Relaxed point defects in HgZn2Se3 (Cc)

Each is one defect in a periodic cell, named by the atoms that it adds and removes. Nearby atoms may have rearranged, and its site needn't be the most stable one. Unless it was free, the lattice is the bulk crystal's, which may come from another functional.

Li in place of one Zn atom (Hg8LiSe24Zn15, charge +1), relaxed in r2SCAN+rVV10:
48
Lattice="-5.8679 6.1672 6.6785 -5.8679 -6.1672 6.6785 8.3186 6.1672 6.6927" pbc="T T T"
Se -0.002 1.191 2.63
Hg -1.145 -1.093 3.292
Zn -1.334 3.069 3.373
Se -4.48 -2.984 5.788
Se -4.759 1.101 5.803
Se -0.996 3.308 5.786
Se 2.472 4.98 5.921
Se -1.045 -1.21 5.967
Se -4.645 5.03 6.007
Hg -2.245 1.079 6.428
Li -5.375 -1 6.639
Zn 1.273 3.002 6.704
Zn -5.828 3.052 6.717
Zn -2.338 5.149 6.686
Zn 4.78 5.155 6.721
Se -6.56 -1.058 8.792
Se -2.23 -3.363 9.099
Se -2.275 1.256 9.196
Se -5.82 2.859 9.175
Se 1.289 2.933 9.198
Se -2.537 5.149 9.16
Se 4.644 5.156 9.152
Se 1.263 7.349 9.298
Hg 0.011 5.13 9.598
Hg -2.967 -1.072 9.985
Zn -7.229 1.036 9.999
Zn -0.004 1.048 10.081
Zn -3.555 3.107 10.095
Zn 3.59 3.194 10.098
Zn 3.542 7.094 10.121
Zn -3.586 7.19 10.079
Se -7.023 0.924 12.432
Se -0.054 1.033 12.521
Se -3.268 3.342 12.53
Se -3.539 7.15 12.514
Se 0.191 9.431 12.511
Hg -4.481 1.135 13.259
Hg 2.486 1.138 13.312
Zn -8.105 2.932 13.276
Se 0.466 5.007 13.388
Zn -4.64 5.159 13.437
Hg -1.029 7.269 13.37
Zn -1.031 3.023 13.537
Se -1.16 2.843 15.936
Se -4.824 5.176 15.872
Se -1.203 7.364 16.01
Zn -5.833 3.129 16.746
Hg -2.301 5.077 16.731

Li in place of one Zn atom (Hg16LiSe48Zn31, charge -1), relaxed in r2SCAN+rVV10:
96
Lattice="4.6426 0 -13.3641 -14.1865 0 -0.0143 -7.0933 12.3345 -0.0071" pbc="T T T"
Hg -2.464 1.093 -13.365
Zn -2.45 5.143 -13.35
Zn -9.522 5.18 -13.359
Hg -13.091 7.221 -13.359
Hg -6.011 7.245 -13.352
Zn -2.439 9.186 -13.352
Zn -5.974 11.325 -13.361
Hg -9.558 1.082 -13.281
Zn -6.011 3.02 -13.336
Zn 1.077 3.011 -13.338
Zn -9.536 9.216 -13.348
Se -9.699 5.18 -10.956
Se -5.899 2.923 -10.887
Se 1.199 2.873 -10.935
Se -2.552 5.165 -10.908
Se -9.42 9.118 -10.902
Se -2.349 9.083 -10.901
Se -13.202 11.305 -10.938
Se -6.092 11.328 -10.92
Se -9.458 1.201 -10.687
Se -2.406 1.168 -10.724
Se -13.018 7.327 -10.721
Se -5.929 7.318 -10.713
Hg -0.02 5.006 -10.079
Hg -7.269 5.071 -10.065
Zn -10.671 7.196 -10.055
Hg -3.567 11.301 -10.062
Zn -7.158 0.994 -10.041
Zn -0.075 1.034 -10.049
Li -10.735 3.174 -9.985
Zn -3.618 3.157 -10.014
Zn -3.608 7.188 -10.02
Zn -14.258 9.296 -10.021
Zn -7.129 9.315 -10.018
Hg -10.727 11.254 -10.034
Se -7.275 1.014 -7.579
Se -0.155 1.004 -7.588
Se -3.485 3.244 -7.557
Se -10.82 7.18 -7.595
Se -3.715 7.185 -7.572
Se -14.141 9.416 -7.566
Se -7.048 9.4 -7.559
Se -10.551 3.292 -7.529
Se -14.148 4.99 -7.42
Se -7.06 4.981 -7.408
Se -17.733 11.172 -7.409
Se -10.623 11.174 -7.392
Hg -11.817 1.151 -6.755
Hg -4.792 1.088 -6.706
Zn -1.192 3.022 -6.676
Zn -11.828 5.132 -6.656
Zn -4.748 5.146 -6.691
Hg -15.395 7.22 -6.73
Hg -8.325 7.21 -6.723
Zn -11.852 9.196 -6.682
Zn -4.766 9.205 -6.66
Zn -15.416 11.318 -6.699
Zn -8.293 11.318 -6.696
Zn -8.322 3.035 -6.64
Se -8.201 2.927 -4.192
Se -1.105 2.934 -4.219
Se -11.986 5.177 -4.216
Se -4.878 5.169 -4.244
Se -11.758 9.111 -4.227
Se -4.667 9.1 -4.208
Se -15.526 11.336 -4.247
Se -8.425 11.328 -4.248
Se -11.793 1.178 -4.075
Se -4.681 1.185 -4.056
Se -15.338 7.347 -4.076
Se -8.244 7.34 -4.066
Hg -13.033 11.285 -3.357
Zn -9.485 1.03 -3.339
Zn -2.359 1.03 -3.34
Zn -13.011 3.14 -3.312
Zn -5.922 3.152 -3.329
Hg -9.49 5.096 -3.346
Hg -2.388 5.098 -3.34
Zn -13.022 7.214 -3.348
Zn -5.928 7.195 -3.34
Zn -16.567 9.315 -3.339
Zn -9.473 9.312 -3.332
Hg -5.936 11.281 -3.343
Se -9.6 1.008 -0.893
Se -2.481 1.012 -0.9
Se -12.931 3.246 -0.868
Se -5.836 3.251 -0.887
Se -13.134 7.207 -0.912
Se -6.04 7.168 -0.895
Se -16.465 9.4 -0.885
Se -9.369 9.407 -0.88
Se -16.493 4.985 -0.722
Se -9.412 4.994 -0.7
Se -20.054 11.169 -0.72
Se -12.943 11.183 -0.714
Zn -17.732 11.3 -0.02

Ag in place of one Hg atom (AgHg7Se24Zn16, charge -1), relaxed in r2SCAN+rVV10:
48
Lattice="-5.8679 6.1672 6.6785 -5.8679 -6.1672 6.6785 8.3186 6.1672 6.6927" pbc="T T T"
Se 0.091 1.219 2.559
Hg -1.081 -0.996 3.244
Se -4.606 -2.939 5.84
Se -4.834 0.999 5.812
Se -1.058 3.257 5.837
Se -1.085 -1.199 5.945
Se -4.657 5.024 6.004
Se 2.446 4.964 5.956
Hg -2.29 1.048 6.597
Zn -5.859 -1.058 6.686
Zn -5.83 3.046 6.693
Zn 1.221 3.014 6.731
Zn -2.365 5.137 6.711
Zn 4.758 5.177 6.702
Se -5.992 -1.006 9.147
Se -2.211 -3.267 9.173
Se -5.776 2.908 9.171
Se 1.345 2.891 9.187
Se -2.433 5.17 9.17
Se 4.666 5.158 9.155
Se -2.258 1.191 9.285
Se 1.297 7.348 9.3
Hg -3.447 -1.068 9.943
Zn -3.488 3.145 10.048
Hg 0.111 5.085 9.966
Zn -7.01 -3.053 10.051
Zn -7.047 1.016 10.064
Zn 0.041 1.007 10.089
Zn 3.644 3.149 10.111
Zn -3.523 7.192 10.068
Zn 3.611 7.18 10.059
Se -7.146 1 12.509
Se -0.037 0.995 12.506
Se -3.39 3.263 12.51
Se -3.584 7.17 12.517
Se 0.175 9.432 12.512
Se 0.132 4.962 12.648
Hg -4.605 1.057 13.292
Ag 2.463 1.086 13.28
Hg -1.026 7.232 13.31
Zn -8.218 3.03 13.38
Zn -1.094 2.98 13.375
Zn -4.663 5.153 13.407
Se -0.99 2.904 15.847
Se -4.741 5.164 15.848
Se -1.032 7.345 15.99
Zn -5.794 3.145 16.731
Hg -2.197 5.08 16.746

Ag in place of one Hg atom (AgHg7Se24Zn16, charge +1), loosely relaxed in r2SCAN+rVV10:
48
Lattice="-5.8679 6.1672 6.6785 -5.8679 -6.1672 6.6785 8.3186 6.1672 6.6927" pbc="T T T"
Se 0.412 0.49 1.907
Hg -1.135 -1.214 3.317
Se -4.509 -2.711 5.79
Se -1.077 -1.163 5.946
Se -4.898 1.142 5.852
Se -1.148 3.223 5.852
Se 2.408 4.97 5.995
Hg -2.402 0.991 6.632
Se -4.788 5.358 6.588
Zn 1.193 3.009 6.679
Zn 4.707 5.165 6.74
Zn -5.892 3.129 6.86
Zn -2.323 5.133 6.886
Se 1.416 2.801 9.129
Se -2.202 -3.348 9.161
Se -5.874 -1.053 9.156
Se 4.685 5.224 9.173
Se -2.252 1.135 9.276
Se -5.717 2.777 9.262
Se -2.16 4.987 9.28
Se 1.323 7.355 9.294
Zn -3.368 6.966 9.929
Hg -3.301 -1.141 10.033
Hg 0.416 5.025 10.044
Zn -7.002 0.903 10.101
Zn 0.028 1.03 10.08
Zn -3.433 3.081 10.105
Zn 3.671 3.189 10.078
Zn 3.581 7.188 10.13
Zn 0.059 9.249 10.099
Zn -7.285 -2.631 10.18
Se -3.664 7.174 12.37
Se -7.189 0.954 12.53
Se -0.199 1.011 12.483
Se -3.421 3.264 12.548
Se 0.175 9.482 12.546
Se 0.115 5.011 12.697
Ag 2.2 1.593 12.866
Hg -1.113 7.291 13.205
Hg -4.654 1.064 13.284
Zn -8.168 3.026 13.384
Zn -1.13 3.041 13.369
Zn -4.66 5.18 13.384
Zn 2.422 5.22 13.401
Se -1.048 2.937 15.889
Se -4.812 5.139 15.851
Se -0.959 7.402 15.96
Hg -2.277 5.238 16.327

Ag in place of one Hg atom (AgHg7Se24Zn16, atomic moments summing to 0.8 μB), relaxed in r2SCAN+rVV10:
48
Lattice="-5.8679 6.1672 6.6785 -5.8679 -6.1672 6.6785 8.3186 6.1672 6.6927" pbc="T T T"
Se 0.083 1.195 2.561
Hg -1.095 -1.031 3.256
Se -4.615 -2.967 5.849
Se -4.825 0.991 5.809
Se -1.053 3.232 5.821
Se -1.073 -1.191 5.946
Se -4.659 5.029 6.003
Se 2.451 4.966 5.958
Hg -2.294 1.043 6.63
Zn -5.852 -1.06 6.683
Zn -5.829 3.039 6.681
Zn 1.23 3.01 6.714
Zn -2.347 5.129 6.676
Zn 4.762 5.161 6.707
Se -2.2 -3.264 9.145
Se -5.981 -1.017 9.14
Se -2.424 5.147 9.138
Se -5.759 2.907 9.157
Se 1.348 2.887 9.174
Se 4.665 5.138 9.164
Se -2.235 1.173 9.314
Se 1.304 7.34 9.302
Zn -7.017 -3.049 10.036
Hg -3.446 -1.083 9.953
Zn -7.029 1.011 10.035
Zn -3.474 3.135 10.047
Hg 0.116 5.081 9.959
Zn -3.485 7.178 10.012
Zn 0.074 1.01 10.098
Zn 3.641 3.118 10.101
Zn 3.622 7.17 10.055
Se -7.138 0.992 12.481
Se -0.033 0.994 12.535
Se -3.388 3.256 12.507
Se -3.59 7.169 12.47
Se 0.175 9.424 12.509
Se 0.137 4.96 12.64
Hg -4.606 1.053 13.297
Ag 2.451 1.065 13.324
Hg -1.032 7.221 13.284
Zn -8.203 3.021 13.35
Zn -1.098 2.995 13.381
Zn -4.642 5.158 13.396
Se -4.74 5.162 15.846
Se -0.994 2.906 15.852
Se -1.025 7.333 15.97
Zn -5.787 3.135 16.728
Hg -2.201 5.091 16.726

N in place of one Se atom (Hg8NSe23Zn16, charge +1), relaxed in r2SCAN+rVV10:
48
Lattice="-5.8679 6.1672 6.6785 -5.8679 -6.1672 6.6785 8.3186 6.1672 6.6927" pbc="T T T"
Se -0.011 1.291 2.673
Hg -1.074 -1.108 3.257
Se -0.966 3.407 5.613
Se -4.568 -2.91 5.928
Se -1.043 -1.203 5.933
Se -4.733 0.974 5.939
Se 2.495 5.02 5.904
Se -4.652 4.968 5.981
Hg -2.091 1.177 6.346
Zn 1.258 3.041 6.638
Hg -5.802 -5.138 6.718
Zn -2.328 5.169 6.65
Zn 4.8 5.171 6.714
Zn -5.833 3.011 6.768
Zn -5.456 -1.008 7.111
N -6.802 -1.05 8.583
Se -2.229 1.258 9.139
Se -2.543 5.149 9.125
Se -5.83 2.757 9.194
Se 1.321 2.955 9.165
Se 4.688 5.153 9.168
Se 1.311 7.341 9.292
Hg 0.005 5.145 9.56
Zn -7.093 -2.695 9.708
Zn -7.127 0.629 9.676
Hg -2.873 -1.074 9.985
Zn 0.027 1.083 10.087
Zn -3.547 3.079 10.051
Zn -3.572 7.207 10.054
Zn 0.066 9.266 10.087
Zn 3.585 3.246 10.164
Zn 3.566 7.044 10.201
Se -7.066 0.912 12.276
Se -0.026 1.057 12.532
Se -3.27 3.324 12.506
Se -3.557 7.164 12.5
Se 0.194 9.408 12.535
Hg -4.594 1.15 13.216
Zn -8.095 2.926 13.225
Zn -4.634 5.152 13.42
Hg -1.114 7.333 13.501
Zn -1.081 2.987 13.608
Se 0.36 5.047 13.614
Se -8.051 2.792 15.741
Se -4.847 5.174 15.861
Se -1.13 2.828 16.021
Se -1.173 7.376 16.154
Hg -2.335 5.071 16.668

N in place of one Se atom (Hg8NSe23Zn16, atomic moments summing to 0.7 μB), loosely relaxed in r2SCAN+rVV10:
48
Lattice="-5.8679 6.1672 6.6785 -5.8679 -6.1672 6.6785 8.3186 6.1672 6.6927" pbc="T T T"
Se 0.014 1.292 2.733
Hg -1.079 -1.045 3.312
Zn -1.223 3.244 3.7
N -1.491 3.379 5.622
Se -4.626 -2.916 5.867
Se -4.729 1.016 5.888
Se 2.403 4.993 5.882
Se -1.161 -1.091 6.011
Se -4.64 4.983 5.995
Hg -1.996 1.431 6.393
Zn -2.233 4.909 6.554
Hg -5.843 -5.101 6.735
Zn -5.867 3.008 6.701
Zn 4.71 5.152 6.732
Zn -5.858 -0.991 6.756
Zn 1.662 2.97 6.874
Se -2.453 5.136 9.058
Se -2.215 -3.263 9.168
Se -6.007 -1.021 9.212
Se -2.22 1.232 9.181
Se -5.772 2.916 9.179
Se 1.319 2.934 9.24
Se 4.666 5.174 9.18
Se 1.321 7.36 9.324
Hg -3.417 -1.006 9.8
Zn -3.464 3.13 10.047
Hg 0.021 5.167 9.968
Zn -3.511 7.172 9.992
Zn -7.031 1.03 10.076
Zn 0.025 1.006 10.078
Zn 3.639 3.163 10.108
Zn 3.619 7.19 10.138
Se -7.18 0.964 12.512
Se -0.058 0.996 12.527
Se -3.375 3.249 12.514
Se -3.58 7.108 12.473
Se 0.146 9.43 12.53
Se 0.152 4.965 12.65
Hg -4.662 1.084 13.327
Zn -8.194 3.027 13.386
Zn -1.088 3.026 13.45
Zn -4.707 5.111 13.394
Hg -1.01 7.206 13.362
Se -4.779 5.16 15.845
Se -0.982 2.919 15.915
Se -1.041 7.35 16.026
Zn -5.805 3.131 16.749
Hg -2.263 5.09 16.693

N in place of one Se atom (Hg16NSe47Zn32, charge -1), relaxed in r2SCAN+rVV10:
96
Lattice="4.6426 0 -13.3641 -14.1865 0 -0.0143 -7.0933 12.3345 -0.0071" pbc="T T T"
Zn -2.432 5.146 -13.366
Hg -13.098 7.245 -13.357
Hg -9.587 1.104 -13.297
Zn -5.99 3.027 -13.335
Zn 1.102 3.031 -13.274
Zn -9.537 5.1 -13.333
Zn -2.432 9.214 -13.343
Zn -5.989 11.307 -13.341
Se -5.895 2.927 -10.889
Se -9.68 5.108 -10.877
Se -2.567 5.167 -10.914
Se -9.429 9.091 -10.918
Se -2.339 9.109 -10.886
Se -13.197 11.33 -10.935
Se -6.099 11.345 -10.903
Se 1.301 2.92 -10.817
Se -9.501 1.237 -10.656
Se -2.363 1.178 -10.73
Se -13.015 7.317 -10.718
Se -5.911 7.353 -10.733
Zn -7.168 1.008 -10.013
Zn -0.046 1.06 -9.984
Zn -3.611 3.143 -9.996
Hg -0.085 5.032 -10.018
Hg -7.177 5.124 -10.03
Zn -10.67 7.181 -10.028
Zn -3.597 7.202 -9.997
Zn -14.232 9.302 -10.008
Zn -7.148 9.33 -10.003
Hg -10.701 11.26 -10.02
Hg -3.596 11.278 -9.973
Zn -10.641 3.19 -9.557
Se -7.379 1.065 -7.578
N -10.548 3.326 -7.603
Se -10.822 7.101 -7.588
Se -3.704 7.177 -7.55
Se -14.146 9.405 -7.553
Se -0.065 1.012 -7.536
Se -3.505 3.233 -7.544
Se -7.047 9.418 -7.549
Se -14.057 4.935 -7.393
Se -7.141 4.949 -7.39
Se -10.638 11.181 -7.374
Se -17.786 11.269 -7.348
Hg -11.623 1.53 -6.918
Zn -8.741 3.103 -6.872
Zn -11.595 4.805 -6.864
Hg -4.894 1.093 -6.704
Zn -1.195 3.003 -6.694
Zn -4.8 5.136 -6.7
Hg -15.348 7.157 -6.721
Hg -8.321 7.241 -6.733
Zn -11.841 9.153 -6.685
Zn -4.747 9.226 -6.657
Zn -15.443 11.31 -6.717
Zn -8.292 11.349 -6.684
Se -11.952 5.106 -4.355
Se -8.246 2.917 -4.344
Se -15.535 11.33 -4.251
Se -11.786 1.18 -4.194
Se -1.111 2.916 -4.218
Se -4.907 5.15 -4.244
Se -11.755 9.068 -4.223
Se -4.663 9.091 -4.203
Se -8.439 11.327 -4.229
Se -4.708 1.162 -4.052
Se -15.327 7.301 -4.066
Se -8.259 7.318 -4.064
Zn -9.503 1.063 -3.38
Zn -12.989 3.122 -3.36
Zn -5.979 3.124 -3.365
Hg -9.499 5.04 -3.363
Zn -12.989 7.119 -3.392
Zn -16.547 9.292 -3.356
Hg -13.048 11.237 -3.374
Hg -5.917 11.31 -3.394
Zn -2.378 1.031 -3.325
Hg -2.414 5.059 -3.346
Zn -5.944 7.188 -3.35
Zn -9.466 9.291 -3.321
Se -9.594 1.017 -0.924
Se -2.516 1.015 -0.874
Se -12.915 3.225 -0.892
Se -5.816 3.244 -0.884
Se -13.141 7.133 -0.923
Se -6.042 7.185 -0.897
Se -16.465 9.406 -0.895
Se -9.368 9.41 -0.868
Se -16.502 4.99 -0.71
Se -9.398 4.996 -0.714
Se -20.059 11.205 -0.738
Se -12.947 11.156 -0.72
Hg -7.105 1.077 -0.019
Hg -10.656 7.236 -0.021
Zn -14.169 9.169 -0.019
Zn -17.731 11.32 -0.031

Tl in place of one Zn atom (Hg8Se24TlZn15, charge +1), relaxed in r2SCAN+rVV10:
48
Lattice="-5.8679 6.1672 6.6785 -5.8679 -6.1672 6.6785 8.3186 6.1672 6.6927" pbc="T T T"
Se 0.151 0.983 2.523
Hg -1.209 -1.151 3.325
Se -4.599 -2.895 5.829
Se -4.829 1.028 5.792
Se -4.617 4.953 5.935
Se -1.097 -1.201 5.974
Se -1.055 3.238 6.011
Se 2.438 4.986 5.978
Hg -2.342 0.99 6.667
Zn 4.74 5.15 6.722
Zn 1.289 3.014 6.772
Zn -2.351 5.196 6.756
Se -5.853 -0.807 9.106
Se -5.759 2.909 9.149
Se -2.225 -3.288 9.179
Se 1.342 2.889 9.208
Se -2.411 5.149 9.185
Se 4.63 5.162 9.161
Se -2.246 1.227 9.316
Se 1.264 7.354 9.297
Tl -6.974 -3.023 10.019
Hg -3.296 -1.06 10.004
Hg 0.13 5.087 9.966
Zn 0.047 1.016 10.073
Zn -7.075 1.086 10.093
Zn 3.619 3.135 10.066
Zn -3.5 3.159 10.067
Zn 3.547 7.149 10.056
Zn -3.444 7.153 10.102
Se -7.146 1.009 12.514
Se -0.059 0.996 12.51
Se -3.409 3.272 12.507
Se -3.593 7.166 12.523
Se 0.158 9.445 12.513
Se 0.132 4.981 12.647
Hg 2.499 1.051 13.165
Hg -4.606 1.076 13.306
Zn -1.117 3.027 13.32
Zn 2.435 5.17 13.345
Hg -1.041 7.241 13.28
Zn -8.197 3.016 13.408
Zn -4.663 5.157 13.409
Zn 2.431 9.2 13.39
Se -1.157 2.922 15.789
Se -4.795 5.161 15.843
Se -1.022 7.367 15.965
Hg -2.28 5.183 16.647
Zn -5.811 3.137 16.745

Tl in place of one Zn atom (Hg8Se24TlZn15, charge -1), relaxed in r2SCAN+rVV10:
48
Lattice="-5.8679 6.1672 6.6785 -5.8679 -6.1672 6.6785 8.3186 6.1672 6.6927" pbc="T T T"
Se -0.049 1.5 2.721
Hg -0.98 -0.859 3.148
Se -4.77 1.047 5.669
Se -4.544 -2.95 5.858
Se -1.087 -1.216 5.875
Se -4.592 5.012 5.888
Se 2.499 4.947 5.977
Hg -2.286 0.98 6.627
Zn -5.819 3.044 6.625
Se -0.931 3.207 6.592
Zn 4.794 5.135 6.72
Hg -5.778 -5.131 6.8
Zn -2.327 5.186 6.832
Zn 1.42 2.995 6.917
Se -5.71 -0.817 8.973
Se -5.834 2.989 9.081
Se -2.202 -3.325 9.161
Se 4.726 5.091 9.159
Se -2.59 5.249 9.253
Se 1.155 7.208 9.279
Se -2.231 1.206 9.356
Se 1.485 2.89 9.354
Hg -0.055 4.96 9.948
Zn 3.478 7.044 9.923
Hg -3.291 -1.095 9.967
Zn -6.963 1.009 9.969
Zn -3.566 3.128 9.958
Zn 0.068 9.235 10.039
Zn 0.081 1.033 10.054
Zn 3.783 3.066 10.13
Zn -3.656 7.266 10.121
Tl -7.615 -2.304 10.556
Se -3.474 3.253 12.393
Se 0.028 0.949 12.483
Se -7.117 0.969 12.453
Se 0.191 9.403 12.483
Se 0.176 4.904 12.632
Se -3.554 7.162 12.563
Zn -1.178 2.944 13.174
Hg -4.573 1.042 13.292
Zn 2.528 5.185 13.278
Hg -0.968 7.172 13.268
Zn -8.133 2.997 13.381
Zn -4.685 5.144 13.377
Se -1.383 2.749 15.533
Se -4.866 5.134 15.805
Se -0.984 7.25 15.959
Hg -2.316 5.012 16.489

Tl in place of one Zn atom (Hg8Se24TlZn15, atomic moments summing to 0.7 μB), loosely relaxed in r2SCAN+rVV10:
48
Lattice="-5.8679 6.1672 6.6785 -5.8679 -6.1672 6.6785 8.3186 6.1672 6.6927" pbc="T T T"
Se 0.172 1.102 2.528
Hg -1.138 -1.009 3.287
Se -4.808 1.035 5.747
Se -4.577 -2.908 5.852
Se -4.581 4.937 5.889
Se -1.105 -1.189 5.953
Se 2.46 4.978 5.994
Se -0.996 3.243 6.214
Hg -2.324 1.013 6.691
Zn 4.759 5.156 6.728
Zn 1.328 3.019 6.85
Zn -2.333 5.183 6.787
Se -5.794 -0.78 9.058
Se -5.808 2.956 9.125
Se -2.205 -3.289 9.179
Se -2.446 5.171 9.215
Se 4.66 5.158 9.164
Se 1.409 2.868 9.279
Se 1.192 7.291 9.297
Se -2.252 1.215 9.356
Hg -3.326 -1.086 10.007
Zn -3.549 3.151 10.008
Hg 0.075 5.013 9.97
Zn 3.489 7.118 10.01
Tl -7.167 -2.949 10.129
Zn 0.047 1.014 10.076
Zn -7.028 1.062 10.05
Zn 3.688 3.137 10.108
Zn -3.466 7.18 10.116
Se -3.454 3.271 12.444
Se -7.139 0.993 12.492
Se -0.026 0.991 12.51
Se -3.585 7.176 12.544
Se 0.167 9.44 12.504
Se 0.148 4.958 12.655
Hg 2.537 1.019 13.227
Hg -4.596 1.072 13.31
Zn -1.163 3.008 13.25
Zn 2.467 5.184 13.338
Hg -1.021 7.224 13.277
Zn -8.165 3.008 13.401
Zn -4.677 5.157 13.397
Zn 2.45 9.201 13.369
Se -1.36 2.873 15.653
Se -4.814 5.163 15.83
Se -1.001 7.355 15.967
Hg -2.269 5.156 16.59
Zn -5.797 3.129 16.733

Cu in place of one Hg atom (CuHg15Se48Zn32, charge -1), relaxed in r2SCAN+rVV10:
96
Lattice="4.6426 0 -13.3641 -14.1865 0 -0.0143 -7.0933 12.3345 -0.0071" pbc="T T T"
Zn 1.163 2.947 -13.363
Zn -6.085 3.002 -13.373
Zn -2.446 5.144 -13.361
Zn -2.405 9.279 -13.355
Zn -9.532 9.198 -13.341
Se -9.452 1.217 -10.978
Se -5.888 2.904 -10.908
Se 1.225 2.917 -10.899
Se -9.661 5.163 -10.936
Se -2.569 5.171 -10.91
Se -9.431 9.101 -10.889
Se -2.35 9.121 -10.885
Se -13.218 11.336 -10.938
Se -6.083 11.331 -10.923
Se -2.366 1.178 -10.738
Se -13.015 7.348 -10.743
Se -5.922 7.339 -10.742
Zn -7.225 1.02 -10.06
Hg -7.166 5.075 -10.069
Hg -0.059 5.083 -10.05
Hg -3.543 11.396 -10.098
Zn -0.042 1.015 -10.021
Zn -10.65 3.103 -10.047
Zn -3.61 3.14 -9.999
Zn -10.697 7.188 -10.021
Zn -3.602 7.215 -10.008
Zn -14.253 9.323 -10.01
Zn -7.136 9.323 -10.006
Hg -10.731 11.278 -10.044
Se -7.287 1.004 -7.598
Se -0.174 1.004 -7.57
Se -10.585 3.225 -7.579
Se -10.823 7.164 -7.568
Se -3.731 7.179 -7.557
Se -14.141 9.413 -7.555
Se -3.503 3.234 -7.543
Se -7.048 9.408 -7.549
Se -14.17 4.99 -7.402
Se -7.074 4.985 -7.403
Se -17.718 11.161 -7.446
Se -10.625 11.168 -7.386
Hg -11.865 1.056 -6.685
Hg -4.808 1.071 -6.671
Zn -8.31 3.018 -6.655
Zn -11.849 5.116 -6.665
Zn -4.762 5.138 -6.657
Hg -15.42 7.237 -6.698
Hg -8.32 7.226 -6.691
Zn -11.856 9.196 -6.655
Zn -15.418 11.315 -6.681
Zn -8.304 11.311 -6.651
Zn -1.215 3.019 -6.642
Zn -4.762 9.214 -6.643
Se -8.202 2.923 -4.207
Se -1.105 2.905 -4.196
Se -11.991 5.136 -4.215
Se -4.884 5.164 -4.214
Se -11.752 9.097 -4.206
Se -4.67 9.123 -4.19
Se -15.52 11.329 -4.239
Se -8.41 11.334 -4.212
Se -11.801 1.152 -4.042
Se -4.662 1.176 -4.022
Se -15.337 7.332 -4.046
Se -8.241 7.339 -4.043
Zn -9.484 1.023 -3.337
Zn -5.922 3.132 -3.302
Hg -9.496 5.095 -3.34
Hg -2.379 5.065 -3.334
Zn -13.013 7.188 -3.33
Zn -5.917 7.203 -3.32
Zn -16.566 9.31 -3.319
Zn -9.465 9.327 -3.311
Hg -13.026 11.28 -3.34
Zn -2.348 1.012 -3.229
Zn -13.023 3.113 -3.241
Hg -5.949 11.259 -3.186
Se -9.607 1.007 -0.901
Se -5.794 3.24 -0.857
Se -13.141 7.163 -0.89
Se -6.059 7.205 -0.878
Se -16.475 9.429 -0.871
Se -9.358 9.425 -0.868
Se -2.274 1.007 -0.806
Se -13.025 3.085 -0.812
Se -16.496 4.985 -0.708
Se -9.419 4.967 -0.697
Se -12.918 11.168 -0.696
Se -20.157 11.365 -0.601
Cu -14.177 1.107 -0.016
Hg -7.112 1.076 -0.031
Zn -14.151 5.086 -0.03
Hg -17.742 7.234 -0.039
Hg -10.631 7.247 -0.041
Zn -17.805 11.321 -0.037
Zn -10.572 11.388 -0.017

Sn in place of one Se atom (Hg8Se23SnZn16, charge -2), loosely relaxed in r2SCAN+rVV10:
48
Lattice="-5.8679 6.1672 6.6785 -5.8679 -6.1672 6.6785 8.3186 6.1672 6.6927" pbc="T T T"
Sn 0.173 1.38 2.812
Hg -1.055 -0.894 3.061
Se -4.557 -2.894 5.758
Se -4.813 0.983 5.784
Se -1.076 -1.257 5.935
Se -1.114 3.325 5.912
Se 2.417 4.942 5.905
Se -4.647 4.998 5.94
Hg -2.22 1.006 6.51
Zn -5.834 -1.064 6.698
Zn -5.798 3.018 6.704
Zn 1.202 2.986 6.681
Zn 4.724 5.16 6.656
Zn -2.399 5.175 6.796
Hg -5.91 -5.061 6.936
Se -6.026 -0.978 9.148
Se 1.341 2.836 9.142
Se 4.587 5.132 9.079
Se -2.1 -3.264 9.209
Se -2.331 1.161 9.228
Se -5.799 2.881 9.153
Se -2.363 5.107 9.228
Se 1.288 7.333 9.309
Hg -3.485 -1.137 9.889
Zn -0.049 1.014 10.009
Zn -3.541 3.115 10.027
Zn 3.625 3.152 10.043
Hg 0.176 5.026 9.958
Zn 3.609 7.145 10.03
Zn -7.21 -2.942 10.092
Zn -6.999 1.026 10.087
Zn -3.339 7.145 10.129
Se -0.095 0.99 12.419
Se -7.151 0.996 12.536
Se -3.405 3.247 12.491
Se 0.208 9.434 12.52
Se 0.159 4.949 12.646
Se -3.485 7.147 12.605
Hg -4.602 1.037 13.305
Zn -1.109 2.984 13.349
Zn -8.197 3.035 13.431
Zn -4.677 5.15 13.389
Hg -0.952 7.228 13.377
Se -1.119 2.944 15.805
Se -4.757 5.197 15.829
Se -0.988 7.359 16.033
Zn -5.72 3.174 16.746
Hg -2.243 5.148 16.687

Sn in place of one Se atom (Hg8Se23SnZn16), loosely relaxed in r2SCAN+rVV10:
48
Lattice="-5.8679 6.1672 6.6785 -5.8679 -6.1672 6.6785 8.3186 6.1672 6.6927" pbc="T T T"
Sn -0.004 1.494 2.687
Hg -0.71 -1.001 3.145
Se -4.633 -2.902 5.729
Se -4.835 0.995 5.759
Se -1.107 -1.287 5.94
Se -4.714 5.01 5.914
Se 2.447 4.968 5.949
Se 2.222 0.984 5.986
Se -1.155 3.351 6.018
Hg -2.266 0.974 6.458
Zn -2.423 -3.147 6.697
Zn -5.857 3.012 6.67
Zn 1.176 3.077 6.738
Zn 4.757 5.167 6.718
Hg -5.958 -5.068 6.81
Zn -2.488 5.25 6.782
Se -5.967 -0.843 9.123
Se -5.743 2.805 9.13
Se 4.811 5.151 9.136
Se -2.302 -3.284 9.197
Se -2.219 1.186 9.182
Se 1.342 2.917 9.171
Se -2.486 5.153 9.227
Se 1.309 7.35 9.288
Hg -3.433 -0.986 9.97
Zn 0.07 0.982 9.967
Zn 3.661 3.215 10
Hg 0.125 5.097 9.954
Zn 3.652 7.1 10.015
Zn -7.109 1.077 10.098
Zn -3.487 3.052 10.061
Zn 0.051 9.274 10.073
Zn -7.035 -2.609 10.312
Zn -3.146 7.136 10.366
Se -0.094 0.975 12.382
Se -7.18 1.014 12.536
Se -3.372 3.227 12.514
Se 0.141 9.409 12.512
Se 0.113 4.974 12.637
Hg -4.629 1.044 13.287
Zn 2.442 5.126 13.348
Zn -1.064 2.975 13.352
Zn -4.721 5.051 13.427
Hg -1.009 7.226 13.388
Se -0.841 2.808 15.839
Se -4.726 5.086 15.855
Se -1.078 7.32 16.024
Hg -2.161 4.976 16.644
